Relaxed structures: amorphous Sb29Ge20Si20Te31

A learned potential made each cell by melting and quenching, and DFT then relaxed it at 0 K.

A cell of the glass, with its volume free (Ge19Sb28Si19Te30), relaxed in r2SCAN+rVV10:
96
Lattice="14.2261 0 0 0 14.2261 0 0 0 14.2261" pbc="T T T"
Sb 13.288 2.861 0.123
Te 10.57 6.079 0.241
Si 5.508 3.941 0.276
Sb 0.962 0.547 0.491
Sb 3.83 11.568 0.609
Ge 4.726 7.563 0.734
Ge 7.737 12.676 0.993
Sb 12.169 12.73 1.201
Si 5.985 1.939 1.371
Sb 0.586 4.913 1.429
Ge 1.329 10.77 1.51
Sb 12.876 7.113 1.558
Te 7.197 8.183 1.635
Ge 9.793 1.646 1.689
Si 9.796 13.488 1.989
Te 4.547 5.266 2.289
Si 12 2.382 2.44
Te 2.449 8.39 2.408
Te 3.804 1.454 2.538
Sb 5.984 11.351 2.574
Si 7.793 2.189 2.866
Te 12.382 10.322 2.893
Te 8.559 4.598 3.298
Sb 13.223 0.272 3.381
Ge 6.538 6.585 3.748
Te 1.746 12.091 3.798
Ge 12.669 4.058 4.194
Te 11.872 6.523 4.178
Sb 4.919 13.626 4.198
Ge 9.457 13.152 4.334
Sb 9.341 10.459 4.414
Si 13.947 10.95 4.803
Sb 7.445 0.622 4.944
Te 1.016 3.827 4.88
Sb 3.15 9.369 5.038
Si 11.54 13.891 5.294
Te 5.183 3.392 5.746
Ge 9.266 4.189 5.829
Te 3.888 6.652 5.92
Sb 1.757 0.691 6.038
Te 0.552 8.926 6.054
Si 11.57 3.491 6.23
Te 7.229 9.778 6.272
Si 12.59 12.046 6.324
Ge 5.214 11.535 6.433
Te 11.047 10.04 6.649
Te 9.134 6.585 6.773
Si 11.781 1.321 6.944
Sb 1.206 5.484 7.269
Ge 3.633 2.063 7.388
Sb 7.545 2.758 7.353
Sb 2.154 12.466 7.644
Si 13.965 0.826 7.736
Sb 5.696 7.45 7.96
Te 12.535 4.985 8.137
Te 6.629 13.308 8.117
Te 4.122 9.938 8.425
Sb 13.669 12.62 8.643
Te 10.014 1.182 8.712
Ge 2.336 3.557 8.889
Sb 7.862 5.202 8.928
Si 4.878 0.735 8.988
Ge 0.552 2.023 9.634
Te 9.885 11.923 9.621
Te 12.732 9.119 9.724
Te 2.002 7.582 9.8
Si 3.183 13.546 9.777
Sb 6.331 10.963 10.02
Ge 4.408 6.608 10.206
Sb 6.272 2.54 10.379
Sb 9.986 3.769 10.438
Ge 4.052 4.124 10.645
Sb 12.97 3.616 10.73
Te 9.047 7.901 10.766
Si 10.634 9.859 10.887
Si 1.672 0.491 11.1
Ge 0.552 5.73 11.165
Si 4.357 12.188 11.283
Si 12.987 7.329 11.512
Ge 10.843 6.203 11.84
Ge 9.043 13.178 11.807
Te 5.57 8.436 11.935
Ge 7.688 1.055 12.21
Sb 3.239 10.055 12.372
Te 0.402 13.002 12.477
Te 11.221 0.133 12.67
Si 2.806 1.208 13.013
Te 7.305 4.868 13.115
Sb 3.27 3.748 13.158
Sb 8.12 11.044 13.172
Ge 4.468 13.644 13.239
Sb 9.647 2.555 13.303
Te 14.063 8.732 13.332
Te 10.833 10.252 13.424
Sb 1.718 6.405 13.525
Si 6.524 0.213 14.115

A cell of the glass, with its volume free (Ge20Sb28Si20Te30), relaxed in r2SCAN+rVV10:
98
Lattice="14.3298 0 0 0 14.3298 0 0 0 14.3298" pbc="T T T"
Si 8.924 4.176 0.235
Ge 13.027 0.566 0.318
Sb 12.238 6.482 0.326
Ge 8.551 8.032 0.3
Te 12.79 3.177 0.427
Si 6.244 8.587 0.451
Sb 4.833 13.88 0.451
Te 3.682 3.238 0.638
Si 4.627 6.887 0.757
Sb 1.314 0.289 0.865
Sb 9.853 10.422 0.916
Si 2.33 7.333 1.21
Si 9.754 6.18 1.258
Ge 7.612 11.727 1.626
Te 7.914 2.417 1.74
Si 3.686 10.835 1.808
Te 11.038 13.922 1.825
Ge 5.905 10.084 2.237
Ge 10.463 2.2 2.613
Te 1.349 5.402 2.567
Si 2.252 9.193 2.631
Sb 13.997 9.606 2.637
Ge 5.192 0.103 3.032
Te 5.492 5.917 2.997
Ge 3.55 12.615 3.373
Ge 1.5 13.933 3.437
Te 10.449 9.88 3.636
Te 9.323 6.043 3.733
Te 7.526 13.255 3.907
Sb 13.976 12.088 4.144
Sb 7.055 9.101 4.423
Sb 4.571 2.391 4.497
Sb 11.65 4.591 4.475
Sb 13.169 7.595 4.59
Sb 11.068 12.52 4.625
Si 4.898 7.7 4.754
Si 2.684 8.414 4.809
Si 1.183 6.577 4.883
Ge 2.185 1.165 5.205
Te 10.061 2.186 5.328
Ge 6.436 11.417 5.65
Ge 4.039 11.983 5.632
Te 0.001 2.525 5.675
Ge 12.329 0.679 5.911
Si 2.642 10.198 6.39
Si 0.425 11.001 6.412
Te 5.867 1.119 6.657
Ge 0.71 5.235 6.941
Te 7.571 5.499 6.928
Ge 5.253 6.593 6.867
Te 3.579 4.624 7.029
Te 9.108 8.072 7.046
Te 12.111 5.408 7.103
Sb 13.261 8.925 7.187
Te 10.569 10.962 7.176
Sb 3.297 14.053 7.256
Te 0.379 13.027 7.945
Sb 7.532 11.983 8.065
Te 1.18 7.532 8.266
Te 11.782 1.128 8.64
Si 3.475 10.194 8.642
Ge 7.741 9.381 8.849
Ge 12.119 12.722 8.783
Sb 5.187 8.27 9.072
Ge 2.747 1.861 9.243
Sb 4.976 3.46 9.36
Sb 9.422 4.14 9.425
Te 4.977 12.175 9.399
Te 0.536 3.341 9.561
Sb 9.144 1.241 9.817
Te 11.771 8.384 10.326
Te 1.607 10.465 10.377
Si 9.369 9.217 10.741
Sb 7.456 5.844 10.826
Sb 11.656 4.237 11.168
Sb 3.561 5.199 11.313
Sb 12.444 11.845 11.379
Te 9.607 11.607 11.574
Te 2.612 0.628 11.653
Ge 4.662 7.815 11.744
Te 6.465 2.113 11.898
Te 0.276 6.356 11.866
Sb 12.721 0.303 11.975
Ge 11.108 6.605 12.208
Sb 1.261 3.655 12.257
Si 8.882 7.52 12.279
Si 2.652 9.135 12.303
Sb 9.948 0.773 12.598
Te 6.268 10.185 12.74
Ge 7.079 4.45 13.025
Si 4.39 1.521 13.23
Si 10.646 3.168 13.313
Sb 3.436 11.331 13.545
Si 4.83 5.044 13.62
Si 1.089 7.974 13.623
Sb 7.252 13.052 13.687
Sb 13.14 9.213 14.191
Te 0.722 12.064 14.259

A cell of the glass, with its volume free (Ge20Sb30Si20Te32), relaxed in r2SCAN+rVV10:
102
Lattice="14.701 0 0 0 14.701 0 0 0 14.701" pbc="T T T"
Te 8.778 4.202 0.021
Sb 7.4 11.834 0.257
Ge 0.514 0.766 0.508
Sb 6.293 7.579 0.611
Te 13.096 9.128 0.583
Sb 12.708 3.897 0.658
Sb 3.052 1.516 1.045
Si 8.733 8.267 1.125
Te 6.91 0.332 1.22
Sb 10.377 6.227 1.166
Te 3.159 11.965 1.33
Sb 11.274 1.518 1.586
Sb 1.024 8.599 1.62
Ge 1.936 3.921 1.81
Sb 13.511 12.106 1.945
Sb 6.047 4.544 2.074
Si 1.161 11.055 2.595
Ge 14.367 3.612 2.724
Si 7.073 2.217 2.756
Si 7.603 11.399 2.825
Ge 14.659 1.209 2.932
Te 9.653 12.889 3.168
Ge 9.415 2.652 3.275
Sb 4.391 8.467 3.27
Ge 8.332 9.152 3.305
Ge 3.654 4.664 3.388
Si 9.765 5.084 3.449
Ge 0.394 7.272 3.866
Te 5.664 12.55 4.045
Sb 12.92 14.237 4.012
Te 2.128 0.68 4.331
Si 13.83 5.259 4.39
Si 6.672 7.849 4.381
Sb 7.342 5.339 4.526
Sb 11.607 11.192 4.5
Ge 3.675 2.763 4.943
Si 11.55 5.52 4.938
Ge 4.208 10.578 4.897
Te 6.029 1.607 5.006
Sb 2.833 6.68 4.968
Si 9.955 9.312 5.039
Te 1.749 11.428 5.04
Te 13.886 8.905 5.544
Ge 9.673 1.691 5.62
Ge 11.549 7.713 5.879
Sb 12.311 1.827 6.202
Sb 8.446 14.044 6.346
Te 0.268 4.931 6.639
Si 6.691 8.514 6.627
Te 14.116 13.34 6.565
Ge 11.494 4.241 6.96
Te 8.631 10.121 7.046
Si 4.814 9.827 7.12
Ge 12.045 11.792 7.159
Te 3.46 14.093 7.187
Sb 8.886 3.517 7.444
Sb 3.648 3.125 7.582
Si 10.451 13.458 7.947
Ge 6.237 2.614 8.044
Ge 4.316 5.898 7.977
Te 2.914 8.428 8.075
Te 6.852 6.663 8.3
Si 7.147 0.361 8.418
Si 11.623 0.722 8.422
Sb 11.173 7.707 8.522
Si 5.325 13.678 8.837
Sb 12.963 5.435 8.864
Sb 13.127 9.815 8.876
Te 5.866 11.171 9.097
Si 10.019 2.116 9.382
Si 2.213 14.228 9.435
Te 0.578 1.435 9.558
Te 1.088 12.034 9.869
Si 8.551 0.561 10.294
Si 4.146 5.378 10.323
Te 9.637 12.947 10.311
Sb 13.122 14.5 10.334
Te 6.079 3.686 10.545
Te 1.67 4.89 10.479
Sb 3.32 10.229 10.549
Sb 4.265 0.141 10.913
Te 11.063 3.614 11.141
Te 12.282 10.662 11.529
Te 4.477 7.3 11.849
Te 13.285 6.617 12.028
Te 9.052 6.929 11.987
Sb 8.312 9.641 12.01
Ge 12.267 1.498 12.256
Te 4.206 12.537 12.526
Te 7.865 1.01 12.69
Si 13.64 8.894 12.757
Ge 1.407 3.832 12.869
Te 1.504 9.377 12.874
Sb 6.815 5.725 13.154
Te 3.67 2.571 13.255
Sb 5.867 9.767 13.579
Ge 14.149 2.412 13.676
Sb 10.386 0.168 13.829
Ge 1.849 11.905 13.777
Sb 14.233 13.253 14.076
Sb 9.74 10.261 14.437
Te 1.696 5.726 14.653

A cell of the glass, with its volume free (Ge20Sb28Si20Te30), relaxed in r2SCAN+rVV10:
98
Lattice="14.5092 0 0 0 14.5092 0 0 0 14.5092" pbc="T T T"
Te 11.467 5.834 0.04
Si 12.661 2.226 0.118
Te 12.399 9.607 0.29
Si 12.732 14.405 0.303
Ge 0.597 13.861 0.453
Sb 3.539 8.369 0.672
Te 4.063 1.648 0.956
Ge 4.157 4.235 1.143
Sb 0.764 9.637 1.117
Te 6.579 5.147 1.312
Te 3.861 11.048 1.475
Si 6.457 1.275 1.643
Ge 0.526 4.977 1.941
Te 9.737 12.04 2.216
Si 11.493 13.88 2.248
Ge 9.684 2.946 2.412
Sb 13.545 2.802 2.522
Si 11.656 6.344 2.505
Si 7.329 3.196 2.705
Te 10.354 8.489 2.929
Ge 1.049 13.484 2.892
Te 6.062 13.823 3.144
Te 2.814 5.142 3.165
Te 13.989 7.021 3.19
Si 11.465 4.187 3.4
Si 10.129 0.859 3.491
Sb 1.761 10.939 3.519
Ge 13.274 13.331 3.736
Si 8.509 13.668 3.759
Te 13.167 10.741 4.037
Te 2.337 0.742 4.351
Te 8.307 7.284 4.378
Te 5.797 10.232 4.565
Te 6.483 2.868 5.03
Si 11.038 1.34 5.657
Si 11.646 3.641 5.654
Te 14.271 3.869 5.837
Ge 12.982 14.448 5.854
Si 7.555 9.11 6.002
Ge 8.426 13.169 6.122
Sb 4.266 11.733 6.393
Sb 2.367 6.849 6.545
Sb 11.692 10.156 6.485
Sb 0.713 1.2 6.587
Sb 7.572 4.947 6.65
Ge 9.148 10.851 6.788
Te 1.033 9.286 6.957
Sb 10.467 5.451 7.132
Te 6.095 13.745 7.144
Ge 6.329 7.355 7.235
Si 9.634 0.438 7.341
Sb 13.046 12.436 7.618
Si 0.653 5.326 7.853
Sb 13.149 6.802 8.518
Ge 4.133 7.195 8.644
Sb 6.3 3.117 8.666
Sb 4.361 9.93 8.704
Si 8.742 2.101 8.858
Si 10.484 3.72 9.084
Sb 10.958 13.585 9.154
Te 12.519 2.155 9.315
Te 3.175 14 9.268
Sb 7.867 7.192 9.396
Ge 0.288 8.708 9.438
Sb 8.919 11.36 9.497
Te 1.731 3.868 9.654
Sb 2.153 11.511 9.933
Ge 6.726 9.635 9.98
Sb 10.592 9.049 10.066
Sb 13.016 10.575 10.286
Ge 5.673 13.78 10.428
Te 6.353 5.146 10.645
Si 14 3.527 10.862
Ge 12.983 5.684 10.907
Sb 2.151 7.453 10.964
Te 8.983 0.938 11.063
Te 5.145 1.822 11.237
Te 10.423 5.128 11.212
Te 14.472 14.128 11.174
Si 5.934 9.325 12.25
Si 2.876 11.386 12.441
Sb 8.928 11.874 12.549
Sb 11.916 13.521 12.525
Ge 7.457 2.612 12.551
Ge 3.563 9.101 12.645
Sb 14.27 7.175 12.749
Sb 9.815 9.214 12.904
Ge 13.248 11.195 12.895
Sb 1.642 0.94 13.04
Te 4.704 13.113 13.017
Si 14.381 2.894 13.127
Te 7.499 7.593 13.254
Te 3.313 5.186 13.391
Ge 0.978 11.655 13.889
Ge 0.762 5.004 13.958
Sb 6.573 11.167 13.982
Te 7.952 0.511 14.322
Sb 10.229 3.168 14.32

A cell of the glass, with its volume free (Ge20Sb30Si20Te32), relaxed in r2SCAN+rVV10:
102
Lattice="14.5919 0 0 0 14.5919 0 0 0 14.5919" pbc="T T T"
Si 11.414 11.652 0.119
Sb 7.175 7.704 0.16
Ge 11.054 8.043 0.324
Sb 0.59 12.437 0.309
Te 3.608 8.27 0.587
Sb 7.916 2.821 0.67
Te 11.173 0.749 0.935
Sb 0.736 8.309 0.989
Si 9.239 11.504 0.967
Si 5.779 4.241 1.253
Si 5.716 14.001 1.261
Ge 9.075 9.141 1.354
Si 4.444 10.605 1.364
Ge 12.468 6.391 1.55
Te 0.066 2.518 1.86
Te 10.212 5.015 2.011
Si 2.143 3.972 2.066
Sb 3.357 14.544 2.234
Si 6.361 6.276 2.253
Te 12.539 11.464 2.416
Sb 2.436 11.747 2.439
Te 4.357 2.99 2.935
Si 11.332 13.705 2.88
Ge 9.126 12.73 3.06
Si 7.162 14.098 3.129
Te 8.086 1.863 3.335
Sb 4.276 7.557 3.35
Te 5.85 10.219 3.445
Te 1.856 5.738 3.824
Ge 13.702 6.395 3.867
Sb 8.681 8.759 3.945
Sb 7.919 5.955 4.366
Te 11.318 8.116 4.741
Te 0.086 13.103 4.65
Ge 12.562 0.026 4.826
Te 12.333 4.195 4.762
Ge 9.139 11.218 5.028
Sb 5.493 13.498 5.102
Te 1.677 2.254 5.318
Ge 13.669 2.153 5.66
Te 1.34 9.68 5.739
Sb 11.652 10.758 6.02
Te 5.671 5.975 6.227
Te 5.459 1.425 6.434
Te 9.426 2.691 6.519
Sb 13.924 7.932 6.575
Te 7.419 12.159 6.717
Te 11.22 13.734 6.989
Sb 4.987 9.102 7.104
Si 0.716 13.323 7.058
Sb 2.018 0.942 7.803
Sb 9.618 6.662 7.824
Si 1.55 11.248 7.786
Ge 2.779 5.093 7.889
Te 0.067 5.385 7.908
Sb 7.726 1.196 8.223
Te 3.964 11.666 8.196
Sb 11.049 4.203 8.287
Si 13.397 13.829 8.273
Te 13.827 1.811 8.416
Ge 7.18 5.562 8.395
Te 2.938 7.764 8.645
Te 11.032 9.969 8.703
Te 7.121 9.354 8.923
Si 13.332 8.924 8.969
Ge 0.234 10.63 9.763
Sb 6.801 3.361 9.89
Te 10.751 0.965 10.24
Sb 13.438 6.6 10.273
Te 2.409 3.942 10.445
Ge 9.352 4.152 10.37
Ge 13.599 12.743 10.422
Sb 4.183 1.52 10.615
Sb 6.697 7.122 10.574
Sb 9.648 6.788 10.752
Te 5.92 13.416 10.814
Sb 1.106 14.469 10.926
Ge 3.582 6.433 10.96
Sb 10.958 12.926 11.309
Ge 1.203 7.191 11.528
Si 1.338 9.629 11.695
Te 3.873 9.796 11.9
Sb 13.984 1.862 12.119
Te 8.447 9.989 12.32
Te 10.152 2.667 12.413
Ge 4.297 12.288 12.59
Sb 8.005 14.141 12.6
Si 4.675 1.944 13.138
Sb 12.036 9.733 13.065
Ge 2.221 13.448 13.066
Sb 4.723 4.554 13.489
Sb 12.574 13.816 13.601
Ge 0.095 10.093 13.7
Te 13.067 5.231 13.797
Si 0.735 6.368 13.77
Si 7.781 11.832 13.807
Sb 9.46 6.05 13.993
Si 1.04 2.373 14.061
Si 6.482 0.915 14.225
Ge 2.875 0.849 14.292
Ge 2.192 4.52 14.312
Si 5.619 12.025 14.564

A cell of the glass, with its volume free (Ge20Sb28Si20Te30), relaxed in r2SCAN+rVV10:
98
Lattice="14.4728 0 0 0 14.4728 0 0 0 14.4728" pbc="T T T"
Si 11.531 13.216 0.071
Te 7.683 13.631 0.457
Sb 3.405 3.132 0.678
Te 3.703 10.863 0.717
Si 9.61 7.962 0.835
Te 11.913 9.02 1.057
Te 0.455 14.287 1.13
Te 4.73 0.716 1.434
Sb 7.392 3.981 1.503
Si 13.135 1.568 1.59
Si 7.77 11.36 1.556
Sb 13.852 4.046 2.14
Sb 2.098 8.635 2.087
Sb 4.846 7.461 2.517
Sb 4.872 4.486 2.714
Sb 11.482 12.697 2.722
Ge 1.733 2.979 2.761
Sb 5.611 10.627 2.772
Sb 8.247 7.895 3.035
Ge 1.466 0.599 3.396
Si 9.157 11.637 3.444
Ge 12.054 0.716 3.59
Sb 7.959 1.266 3.737
Ge 8.257 5.325 3.674
Te 10.751 4.554 3.762
Ge 3.874 0.241 3.855
Te 0.758 6.634 4.059
Ge 13.489 11.511 4.381
Si 10.329 2.133 4.511
Si 9.71 9.512 4.509
Te 2.109 10.352 4.458
Te 12.236 9.051 4.552
Si 7.815 13.261 4.597
Sb 5.255 12.581 4.822
Ge 14.086 0.899 4.988
Sb 2.549 4.015 5.133
Sb 14.088 3.517 5.459
Te 4.945 7.702 5.505
Si 4.17 1.922 5.582
Ge 2.307 8.025 5.597
Si 7.255 4.519 5.76
Ge 6.582 2.222 5.884
Si 10.445 2.538 6.795
Te 8.762 8.947 6.808
Te 12.569 12.237 6.88
Te 8.636 12.985 7.018
Si 14.305 14.067 6.957
Ge 9.221 4.64 7.143
Sb 5.128 5.244 7.076
Sb 12.792 7.341 7.089
Te 2.164 13.146 7.258
Si 10.21 6.888 7.409
Si 3.429 0.879 7.575
Ge 12.619 3.125 7.674
Ge 9.138 0.977 8.125
Te 2.199 7.869 8.21
Te 4.861 10.771 8.179
Ge 6.945 2.123 8.4
Sb 0.74 10.29 8.505
Ge 6.386 12.891 8.554
Si 5.279 0.491 8.959
Te 13.865 1.124 9.006
Sb 2.011 2.36 9.293
Sb 12.486 5.24 9.391
Sb 12.649 9.174 9.387
Si 6.256 5.417 9.465
Sb 8.566 4.264 9.721
Te 10.745 0.039 9.972
Sb 10.1 6.77 10.018
Te 6.803 7.788 10.15
Te 9.167 10.572 10.288
Sb 0.957 5.65 10.351
Si 4.176 10.68 10.628
Ge 7.51 12.529 10.673
Te 4.615 4.243 11.05
Te 1.695 10.795 11.099
Te 1.917 0.26 11.164
Sb 4.773 0.536 11.567
Te 13.741 7.688 11.601
Ge 4.73 8.457 11.563
Si 8.904 14.232 11.635
Sb 12.136 3.369 11.658
Ge 3.176 6.445 11.676
Te 7.688 1.764 12.329
Sb 5.454 12.226 12.317
Sb 0.436 3.727 12.518
Si 9.616 10.628 12.746
Ge 11.91 9.753 12.921
Ge 9.55 6.784 13.188
Te 13.285 12.054 13.192
Si 9.553 12.847 13.411
Te 7.092 5.756 13.725
Te 11.14 4.776 13.954
Sb 5.726 8.481 14.142
Te 11.361 1.263 14.317
Sb 14.116 5.838 14.259
Te 2.625 6.284 14.264
Ge 8.16 9.661 14.379
